Relaxed structures: Bi(0001) on TaC(110) (rock salt structure)

The metal film is strained to fit the substrate, and the learned potential PET-MAD placed it. DFT then relaxed the substrate's upper half and the film's two nearest planes, with the rest of the film rigid.

The substrate's slab alone (42 C and 42 Ta atoms), relaxed in r2SCAN+rVV10:
84
Lattice="0 4.4543 0 -22.0475 0 0 0 0 31.426" pbc="T T F"
C -18.897 2.229 5.5
C -15.748 2.229 5.5
C -12.598 2.229 5.5
C -9.448 2.229 5.5
C -6.299 2.229 5.5
C -3.149 2.229 5.5
C 0 2.229 5.5
Ta -18.897 0.002 5.689
Ta -15.748 0.002 5.689
Ta -12.598 0.002 5.689
Ta -9.448 0.002 5.689
Ta -6.299 0.002 5.689
Ta -3.149 0.002 5.689
Ta 0 0.002 5.689
Ta -20.472 2.229 6.974
Ta -17.322 2.229 6.974
Ta -14.173 2.229 6.974
Ta -11.023 2.229 6.974
Ta -7.873 2.229 6.974
Ta -4.724 2.229 6.974
Ta -1.574 2.229 6.974
C -20.472 0.002 7.067
C -17.323 0.002 7.067
C -14.173 0.002 7.067
C -11.023 0.002 7.067
C -7.874 0.002 7.067
C -4.724 0.002 7.067
C -1.574 0.002 7.067
Ta -18.898 0 8.652
Ta -15.748 0 8.652
Ta -12.599 0 8.652
Ta -9.449 0 8.652
Ta -6.299 0 8.652
Ta -3.15 0 8.652
Ta 0 0 8.652
C -18.898 2.227 8.652
C -15.748 2.227 8.652
C -12.599 2.227 8.652
C -9.449 2.227 8.652
C -6.299 2.227 8.652
C -3.15 2.227 8.652
C 0 2.227 8.652
C -20.472 0.001 10.222
C -17.323 0.001 10.222
C -14.173 0.001 10.222
C -11.024 0.001 10.222
C -7.874 0.001 10.222
C -4.724 0.001 10.222
C -1.575 0.001 10.222
Ta -20.472 2.228 10.257
Ta -17.323 2.228 10.257
Ta -14.173 2.228 10.257
Ta -11.024 2.228 10.257
Ta -7.874 2.228 10.257
Ta -4.724 2.228 10.257
Ta -1.575 2.228 10.257
C -18.898 2.227 11.827
C -15.748 2.227 11.827
C -12.599 2.227 11.827
C -9.449 2.227 11.827
C -6.299 2.227 11.827
C -3.15 2.227 11.827
C 0 2.227 11.827
Ta -18.898 4.454 11.902
Ta -15.748 4.454 11.902
Ta -12.598 4.454 11.902
Ta -9.449 4.454 11.902
Ta -6.299 4.454 11.902
Ta -3.149 4.454 11.902
Ta 0 4.454 11.902
Ta -20.473 2.227 13.202
Ta -17.323 2.227 13.202
Ta -14.173 2.227 13.202
Ta -11.024 2.227 13.202
Ta -7.874 2.227 13.202
Ta -4.724 2.227 13.202
Ta -1.575 2.227 13.202
C -20.472 4.453 13.383
C -17.323 4.453 13.383
C -14.173 4.453 13.383
C -11.024 4.453 13.383
C -7.874 4.453 13.383
C -4.724 4.453 13.383
C -1.575 4.453 13.383

The strained film alone (36 Bi atoms), relaxed in r2SCAN+rVV10:
36
Lattice="0 4.4543 0 -22.0475 0 0 0 0 31.426" pbc="T T F"
Bi -16.137 1.413 15.147
Bi -8.788 1.413 15.147
Bi -1.439 1.413 15.147
Bi -19.812 3.64 15.147
Bi -12.463 3.64 15.147
Bi -5.113 3.64 15.147
Bi -21.001 1.413 16.833
Bi -13.652 1.413 16.833
Bi -6.303 1.413 16.833
Bi -17.326 3.64 16.833
Bi -9.977 3.64 16.833
Bi -2.628 3.64 16.833
Bi -18.433 1.407 19.525
Bi -11.084 1.407 19.525
Bi -3.735 1.407 19.525
Bi -14.759 3.634 19.525
Bi -7.41 3.634 19.525
Bi -0.06 3.634 19.525
Bi -15.983 1.407 21.138
Bi -8.634 1.407 21.138
Bi -1.285 1.407 21.138
Bi -19.658 3.634 21.138
Bi -12.309 3.634 21.138
Bi -4.96 3.634 21.138
Bi -20.883 1.407 23.536
Bi -13.534 1.407 23.536
Bi -6.185 1.407 23.536
Bi -17.208 3.634 23.536
Bi -9.859 3.634 23.536
Bi -2.51 3.634 23.536
Bi -18.433 1.407 25.149
Bi -11.084 1.407 25.149
Bi -3.735 1.407 25.149
Bi -14.759 3.634 25.149
Bi -7.41 3.634 25.149
Bi -0.06 3.634 25.149
